Relaxed surfaces of Zr5Te4 (I4/m)

Miller indices refer to the conventional cell with roughly a = 10.8 Å, c = 3.8 Å. A slab's termination, or an adsorbate's site, needn't be the most stable one. Unless it was free, the lattice is the bulk crystal's, which may come from another functional.

A (110) slab (4 Te and 5 Zr atoms), relaxed in RPBE:
9
Lattice="3.8972 0 0 1.9486 7.7546 0 0 0 20.1627" pbc="T T F"
Te 1.949 6.009 7.466
Zr 1.949 0.419 7.881
Te 3.897 2.579 8.295
Zr 3.897 5.188 9.613
Zr 0 0 10.081
Zr 1.949 2.566 10.55
Te 1.949 5.176 11.868
Zr 3.897 7.336 12.281
Te 3.897 1.746 12.696

A (110) slab with H added as an adsorbate (1 H, 8 Te and 10 Zr atoms), relaxed in RPBE with the first 10 atoms held:
19
Lattice="7.7945 0 0 1.9486 7.7546 0 0 0 20.1627" pbc="T T F"
Te 1.949 6.009 6.216
Te 5.846 6.009 6.216
Zr 1.949 0.419 6.631
Zr 5.846 0.419 6.631
Te 3.897 2.579 7.045
Te 7.794 2.579 7.045
Zr 3.897 5.188 8.363
Zr 7.794 5.188 8.363
Zr 0 0 8.831
Zr 3.897 0 8.831
H 3.897 7.204 8.971
Zr 1.946 2.587 9.289
Zr 5.847 2.56 9.297
Te 1.941 5.17 10.622
Te 5.851 5.161 10.62
Zr 3.904 7.324 11.039
Zr 7.786 7.342 11.019
Te 7.803 1.743 11.445
Te 3.888 1.754 11.443

A (110) slab with OH added as an adsorbate (1 H, 1 O, 8 Te and 10 Zr atoms), relaxed in RPBE with the first 10 atoms held:
20
Lattice="7.7945 0 0 1.9486 7.7546 0 0 0 20.1627" pbc="T T F"
Te 1.949 6.009 6.216
Te 5.846 6.009 6.216
Zr 1.949 0.419 6.631
Zr 5.846 0.419 6.631
Te 3.897 2.579 7.045
Te 7.794 2.579 7.045
Zr 3.897 5.188 8.363
Zr 7.794 5.188 8.363
Zr 0 0 8.831
Zr 3.897 0 8.831
Zr 1.948 2.549 9.289
Zr 5.845 2.528 9.29
Te 1.938 5.175 10.6
Te 5.853 5.162 10.598
Zr 7.791 7.322 11.042
Te 3.882 1.739 11.44
Te 7.807 1.735 11.437
Zr 3.897 7.247 11.424
O 3.903 6.7 13.308
H 3.835 6.061 14.027

A (110) slab with OH added as an adsorbate (1 H, 1 O, 8 Te and 10 Zr atoms), relaxed in RPBE with the first 10 atoms held:
20
Lattice="7.7945 0 0 1.9486 7.7546 0 0 0 20.1627" pbc="T T F"
Te 1.949 6.009 6.216
Te 5.846 6.009 6.216
Zr 1.949 0.419 6.631
Zr 5.846 0.419 6.631
Te 3.897 2.579 7.045
Te 7.794 2.579 7.045
Zr 3.897 5.188 8.363
Zr 7.794 5.188 8.363
Zr 0 0 8.831
Zr 3.897 0 8.831
Zr 2.025 2.462 9.251
Zr 5.756 2.561 9.289
Te 1.968 5.022 10.507
Te 5.825 5.262 10.671
Te 7.775 1.966 11.317
Zr 3.61 7.293 11.279
Zr 8.075 7.268 11.283
Te 3.903 1.532 11.517
O 1.934 6.97 12.819
H 9.722 7.695 13.471

A (110) slab (8 Te and 10 Zr atoms), relaxed in RPBE with the first 10 atoms held:
18
Lattice="7.7945 0 0 1.9486 7.7546 0 0 0 20.1627" pbc="T T F"
Te 1.949 6.009 6.216
Te 5.846 6.009 6.216
Zr 1.949 0.419 6.631
Zr 5.846 0.419 6.631
Te 3.897 2.579 7.045
Te 7.794 2.579 7.045
Zr 3.897 5.188 8.363
Zr 7.794 5.188 8.363
Zr 0 0 8.831
Zr 3.897 0 8.831
Zr 1.947 2.566 9.299
Zr 5.847 2.564 9.298
Te 1.947 5.173 10.617
Te 5.845 5.173 10.615
Zr 3.897 7.332 11.026
Zr 7.794 7.329 11.032
Te 3.899 1.742 11.442
Te 7.793 1.743 11.446

A (001) slab (24 Te and 30 Zr atoms), relaxed in r2SCAN:
54
Lattice="10.862 0 0 0 10.862 0 0 0 24.7044" pbc="T T F"
Te 2.827 0.828 7.302
Te 10.034 2.827 7.302
Te 0.828 8.035 7.302
Te 8.035 10.034 7.302
Zr 0 0 7.65
Zr 4.119 3.444 7.73
Zr 7.418 4.119 7.73
Zr 3.444 6.743 7.73
Zr 6.743 7.418 7.73
Zr 8.746 1.399 9.48
Zr 1.399 2.116 9.48
Te 6.002 2.309 9.459
Te 2.309 4.86 9.459
Te 8.553 6.002 9.459
Te 4.86 8.553 9.459
Zr 9.463 8.746 9.48
Zr 2.116 9.463 9.48
Zr 5.431 5.431 9.588
Zr 0 0 11.321
Te 3.046 0.605 11.37
Te 10.257 3.046 11.37
Zr 4.028 3.376 11.366
Zr 7.486 4.028 11.366
Zr 3.376 6.834 11.366
Zr 6.834 7.486 11.366
Te 0.605 7.816 11.37
Te 7.816 10.257 11.37
Zr 8.807 1.403 13.338
Zr 1.403 2.055 13.338
Te 6.036 2.385 13.334
Te 2.385 4.826 13.334
Te 8.477 6.036 13.334
Te 4.826 8.477 13.334
Zr 9.459 8.807 13.338
Zr 2.055 9.459 13.338
Zr 5.431 5.431 13.383
Zr 0 0 15.116
Te 3.122 0.571 15.245
Te 10.291 3.122 15.245
Zr 4.032 3.315 15.224
Zr 7.547 4.032 15.224
Zr 3.315 6.83 15.224
Zr 6.83 7.547 15.224
Te 0.571 7.74 15.245
Te 7.74 10.291 15.245
Zr 8.875 1.312 16.975
Zr 1.312 1.987 16.975
Zr 9.55 8.875 16.975
Zr 1.987 9.55 16.975
Zr 5.431 5.431 17.055
Te 6.259 2.604 17.403
Te 2.604 4.603 17.403
Te 8.258 6.259 17.403
Te 4.603 8.258 17.403

A (121) slab (16 Te and 20 Zr atoms), relaxed in r2SCAN:
36
Lattice="7.922 0 0 1.4265 9.532 0 0 0 26.4517" pbc="T T F"
Te 5.355 1.133 7.161
Te 5.047 6.664 7.991
Zr 4.768 3.798 8.186
Zr 7.513 5.195 8.846
Zr 7.398 2.04 8.886
Te 2.009 3.411 8.941
Zr 7.409 8.293 8.927
Zr 2.427 6.24 9.467
Te 2.165 9.108 9.798
Te 5.69 3.303 10.762
Zr 5.493 6.237 10.954
Te 5.894 9.124 11.178
Zr 8.409 4.135 11.56
Zr 8.382 7.307 11.687
Zr 7.001 0.915 11.877
Te 2.956 5.551 12.216
Zr 3.338 8.436 12.483
Te 1.697 1.8 12.871
Te 6.701 5.503 13.581
Zr 6.486 8.399 13.969
Te 5.442 1.753 14.235
Zr 1.397 6.388 14.575
Zr 1.442 9.528 14.764
Zr 7.91 3.168 14.892
Te 3.93 7.711 15.274
Zr 2.905 1.066 15.498
Te 2.708 4 15.689
Te 7.659 7.727 16.654
Zr 5.97 1.063 16.985
Te 6.388 3.892 17.511
Zr 2.416 8.542 17.525
Zr 0.884 2.109 17.605
Zr 0.999 5.263 17.565
Zr 3.63 3.506 18.266
Te 3.35 0.639 18.461
Te 3.042 6.17 19.291

A (211) slab (32 Te and 40 Zr atoms), relaxed in r2SCAN:
72
Lattice="9.6382 0 0 2.345 15.6695 0 0 0 27.2061" pbc="T T F"
Zr 9.152 7.143 7.749
Zr 6.299 6.762 7.931
Zr 8.386 14.602 8.184
Te 6.357 12.335 8.426
Te 3.111 0.377 8.465
Te 4.157 8.588 8.602
Te 4.907 4.383 8.703
Te 8.453 1.587 8.929
Zr 7.039 9.486 8.971
Te 9.954 9.567 9.018
Zr 5.576 1.667 9.161
Te 11.441 13.36 9.158
Zr 7.772 4.451 9.329
Te 0.933 5.246 9.371
Zr 8.898 12.199 9.68
Zr 3.163 15.607 10.444
Zr 2.06 7.755 10.529
Zr 8.516 7.262 10.584
Zr 5.36 6.827 10.67
Zr 6.61 14.592 10.702
Zr 9.636 15.117 10.82
Te 6.493 9.298 11.75
Te 5.203 1.446 11.925
Zr 8.09 2.208 11.879
Zr 9.328 10.003 11.945
Te 1.377 2.287 12.023
Te 2.597 10.172 12.049
Te 7.107 4.941 12.096
Zr 10.031 5.05 12.34
Te 8.186 12.738 12.346
Zr 11.167 12.882 12.297
Te 4.347 13.679 12.287
Te 3.21 5.765 12.374
Zr 4.313 8.263 13.42
Zr 9.6 -0.001 13.579
Zr 3.053 0.438 13.622
Zr 7.758 7.397 13.584
Zr 1.211 7.835 13.627
Zr 8.843 15.241 13.786
Te 7.601 2.069 14.832
Zr 0.779 2.785 14.866
Te 8.809 9.825 14.919
Zr 1.989 10.623 14.909
Te 4.97 10.767 14.86
Te 3.704 2.893 15.111
Te 9.434 5.548 15.184
Te 10.559 13.332 15.158
Zr 2.721 5.627 15.327
Te 5.608 6.389 15.281
Zr 3.828 13.501 15.261
Te 6.663 14.206 15.456
Zr 3.52 8.388 16.386
Zr 5.451 1.008 16.536
Zr 6.546 8.912 16.504
Zr 2.295 0.573 16.622
Zr 8.751 0.08 16.677
Zr 9.992 7.897 16.762
Zr 4.258 11.305 17.527
Te 9.877 2.588 17.836
Zr 3.039 3.384 17.877
Zr 5.234 6.168 18.046
Te 1.715 10.144 18.048
Te 3.202 13.937 18.188
Zr 6.117 14.018 18.236
Te 2.357 6.248 18.277
Te 5.904 3.451 18.503
Te 8.998 14.916 18.604
Te 7.7 7.458 18.741
Te 6.799 11.169 18.781
Zr 4.77 8.902 19.022
Zr 4.512 1.073 19.275
Zr 1.659 0.691 19.457

A (231) slab (20 Te and 25 Zr atoms), relaxed in r2SCAN:
45
Lattice="7.922 0 0 2.3775 12.1455 0 0 0 26.4238" pbc="T T F"
Te 5.037 4.722 7.352
Te 7.698 11.381 7.98
Zr 7.446 6.296 8.079
Zr 4.716 2.021 8.331
Te 2.098 7.588 8.504
Zr 7.459 3.454 8.612
Zr 2.413 4.73 8.916
Te 1.99 1.848 9.178
Zr 7.381 0.503 9.459
Te 5.906 7.971 9.816
Zr 8.422 9.454 10.166
Zr 5.47 5.101 10.325
Zr 8.378 6.338 10.839
Te 5.666 2.211 10.941
Te 3.118 10.531 10.976
Zr 3.371 7.595 11.252
Zr 8.394 3.197 11.535
Te 2.948 4.741 11.741
Te 6.894 10.823 12.269
Zr 7.025 0.196 12.637
Zr 6.436 7.966 12.721
Te 6.665 5.059 13.075
Zr 9.349 9.23 13.212
Te 1.732 1.256 13.349
Zr 4.339 10.495 13.703
Zr 1.373 6.118 13.787
Te 3.881 7.638 14.155
Te 5.45 1.574 14.682
Zr 7.925 3.118 14.889
Zr 7.404 10.865 15.172
Te 7.657 7.929 15.448
Te 2.732 4.103 15.483
Zr 2.397 12.122 15.585
Zr 2.928 1.214 16.099
Zr 2.353 9.006 16.257
Te 4.869 10.489 16.608
Zr 8.939 5.812 16.964
Te 6.407 4.467 17.246
Zr 5.985 1.585 17.508
Zr 0.938 2.861 17.812
Te 8.677 10.872 17.92
Zr 3.682 4.293 18.093
Zr 0.951 0.019 18.345
Te 3.077 7.079 18.444
Te 3.36 1.593 19.072

A (411) slab (20 Te and 25 Zr atoms), relaxed in r2SCAN:
45
Lattice="9.6382 0 0 3.7755 10.8994 0 0 0 25.8608" pbc="T T F"
Te 1.152 2.209 7.187
Zr 8.024 2.45 7.994
Te 7.862 8.765 8.201
Te 5.176 2.345 8.37
Zr 2.988 0.426 8.489
Zr 9.469 0.089 8.744
Zr 10.114 10.618 9.057
Te 12.034 8.368 9.467
Te 8.622 4.736 9.636
Zr 5.264 8.502 9.644
Zr 5.747 4.698 10.056
Zr 10.41 2.526 10.334
Te 2.892 4.531 10.579
Zr 7.226 2.18 10.785
Zr 4.1 1.923 11.119
Te 5.74 10.84 11.084
Zr 12.513 10.41 11.651
Te 6.354 6.967 11.835
Te 9.596 10.537 11.842
Zr 3.412 7.043 12.025
Zr 8.123 4.699 12.569
Te 10.218 6.716 12.808
Zr 4.948 4.39 12.93
Te 9.316 2.063 13.053
Zr 1.773 4.08 13.292
Zr 6.484 1.736 13.836
Te 3.542 1.812 14.026
Te 4.076 9.141 14.019
Zr 10.797 9.269 14.21
Zr 5.796 6.856 14.742
Te 7.932 8.839 14.777
Zr 2.67 6.599 15.076
Te 7.004 4.248 15.282
Zr 9.124 6.253 15.527
Zr 4.149 4.081 15.805
Zr 4.632 0.277 16.217
Te 10.913 4.043 16.225
Te 7.5 0.412 16.394
Zr 3.558 9.061 16.804
Zr 10.065 8.691 17.117
Zr 6.908 8.354 17.371
Te 4.72 6.434 17.491
Te 2.034 0.015 17.66
Zr 11.51 6.329 17.867
Te 8.744 6.571 18.674

A (301) slab (16 Te and 20 Zr atoms), relaxed in r2SCAN:
36
Lattice="9.6382 0 0 3.5176 8.9733 0 0 0 23.7993" pbc="T T F"
Te 3.297 3.085 7.059
Te 7.696 2 7.168
Zr 10.092 8.462 7.93
Zr 10.274 2.918 7.962
Zr 12.996 8.812 8.13
Te 5.492 6.735 8.168
Te 9.43 5.681 8.281
Zr 2.933 0.459 8.366
Zr 2.699 5.756 8.353
Te 5.184 0.725 10.148
Zr 8.014 1.458 10.258
Zr 7.666 6.944 10.341
Te 1.333 1.595 10.356
Zr 10.801 7.343 10.582
Zr 4.326 7.692 10.793
Zr 9.976 4.296 10.879
Te 7.06 4.142 10.993
Te 3.176 5.011 11.033
Te 8.698 0.033 12.806
Te 6.462 8.137 12.767
Zr 9.301 8.852 12.92
Zr 5.312 5.456 13.007
Zr 8.476 5.805 13.218
Te 4.788 2.58 13.443
Zr 7.745 2.717 13.542
Zr 11.61 6.205 13.458
Te 10.575 3.45 13.652
Zr 3.187 3.715 15.434
Zr 6.939 7.393 15.446
Te 9.847 7.467 15.518
Te 4.146 6.414 15.632
Zr 6.28 4.336 15.67
Zr 5.485 1.256 15.837
Zr 9.185 4.686 15.869
Te 8.063 2.175 16.632
Te 2.824 1.09 16.74

A (141) slab (20 Te and 25 Zr atoms), relaxed in r2SCAN:
45
Lattice="9.6382 0 0 -3.7755 10.8994 0 0 0 24.6537" pbc="T T F"
Te 2.477 7.645 7.513
Te 6.456 6.446 7.612
Te 0.833 2.173 7.746
Zr -0.373 7.22 7.768
Te 5.222 1.089 7.868
Zr 1.915 4.834 7.874
Zr -1.078 4.407 8.135
Zr 5.47 3.904 8.517
Zr 7.894 1.459 8.739
Zr 1.974 9.613 9.672
Zr 4.29 6.843 9.755
Te 4.917 9.766 9.774
Te -0.872 8.947 9.974
Zr 1.174 6.547 10.153
Te 3.268 4.139 10.329
Zr -2.021 6.253 10.411
Zr 0.438 3.428 10.599
Te 7.109 3.34 10.715
Zr 8.147 0.848 11.899
Te 1.414 1.037 11.985
Zr -2.952 9.038 12.067
Te 5.306 0.12 12.205
Zr 3.518 8.705 12.327
Te 5.504 6.39 12.449
Zr 0.349 8.372 12.586
Te -0.242 5.473 12.669
Zr 2.663 5.662 12.755
Te 3.701 3.17 13.939
Zr 0.734 3.082 14.055
Zr 3.194 0.257 14.243
Te 7.542 2.371 14.324
Zr 5.861 10.862 14.501
Te -1.731 8.462 14.68
Te 2.118 7.644 14.88
Zr 2.745 10.566 14.899
Zr 5.061 7.797 14.982
Zr 2.916 5.05 15.915
Zr 5.341 2.606 16.137
Zr 2.25 2.102 16.519
Zr 8.896 1.676 16.779
Te 5.589 5.421 16.786
Te 0.339 4.336 16.908
Zr -2.23 10.189 16.885
Te 4.355 0.064 17.042
Te 4.559 9.765 17.14

A (101) slab (24 Te and 30 Zr atoms), relaxed in r2SCAN:
54
Lattice="7.922 0 0 -0.951 15.8155 0 0 0 25.966" pbc="T T F"
Te 6.069 5.399 7.566
Te 5.428 13.227 7.611
Zr 6.779 15.804 7.862
Te 1.469 14.65 8.144
Te 2.055 6.752 8.241
Zr 6.812 2.79 8.694
Zr 6.355 10.743 8.884
Zr 4.722 7.633 8.981
Zr 4.03 15.649 9.045
Zr 1.835 1.051 9.922
Zr 7.539 6.121 9.919
Zr 1.373 8.901 9.935
Te 4.389 2.456 10.129
Te 3.911 10.237 10.108
Zr 6.907 13.887 10.066
Te 0.69 3.55 10.849
Te 0.358 11.436 10.881
Zr 6.921 0.902 11.166
Zr 6.511 8.806 11.205
Te 4.899 6.162 11.359
Te 4.329 14.086 11.429
Te 1.117 7.223 12.236
Zr 5.593 11.54 12.176
Te 0.553 15.183 12.226
Zr 6.02 3.66 12.26
Zr 4.11 0.731 12.539
Zr 3.718 8.583 12.541
Zr 0.876 2.011 13.425
Zr 0.484 9.863 13.427
Te 3.477 3.372 13.73
Zr 6.496 6.934 13.706
Te 3.089 11.227 13.74
Zr 5.971 14.87 13.79
Te -0.686 12.324 14.537
Te 7.616 4.432 14.607
Zr 6.004 1.788 14.761
Zr 5.594 9.692 14.8
Te 3.903 7.045 15.117
Te 3.284 14.974 15.085
Te 0.205 8.139 15.837
Te 0.683 0.358 15.858
Zr 4.657 12.523 15.9
Zr 3.221 1.694 16.031
Zr 4.977 4.474 16.047
Zr 2.758 9.544 16.044
Zr -0.388 10.761 16.921
Zr -0.128 2.961 16.985
Zr 5.209 15.666 17.082
Zr 5.703 7.804 17.272
Te 2.538 3.842 17.725
Te 2.173 11.76 17.822
Zr 4.785 10.606 18.104
Te 6.446 5.195 18.4
Te 6.137 13.183 18.355

A (101) slab (12 Te and 15 Zr atoms), relaxed in r2SCAN with the first 12 atoms held:
27
Lattice="7.922 0 0 0.4755 7.9077 0 0 0 25.7725" pbc="T T F"
Te 4.496 0.943 10.962
Zr 7.447 7.012 11.155
Te 2 5.174 11.349
Te 0.736 1.483 12.177
Zr 4.575 6.261 12.285
Zr 7.418 4.138 12.505
Zr 6.049 1.084 13.461
Zr 1.445 6.868 13.681
Te 4.809 3.739 13.789
Te 3.545 0.047 14.617
Zr 6.495 6.117 14.811
Te 1.049 4.278 15.004
Te 2.917 6.239 7.563
Zr 8.367 7.765 7.86
Te 1.314 2.383 8.114
Zr 5.528 7.078 8.709
Zr 0.433 5 8.978
Zr 6.985 1.959 9.899
Zr 2.371 7.754 10.043
Te 5.716 4.595 10.121
Te 7.662 0.678 15.882
Zr 3.647 5.303 16.024
Zr 6.463 3.318 16.084
Zr 4.976 0.043 17.022
Zr 0.537 6.128 17.142
Te 4.229 2.793 17.705
Te 3.067 6.796 18.388
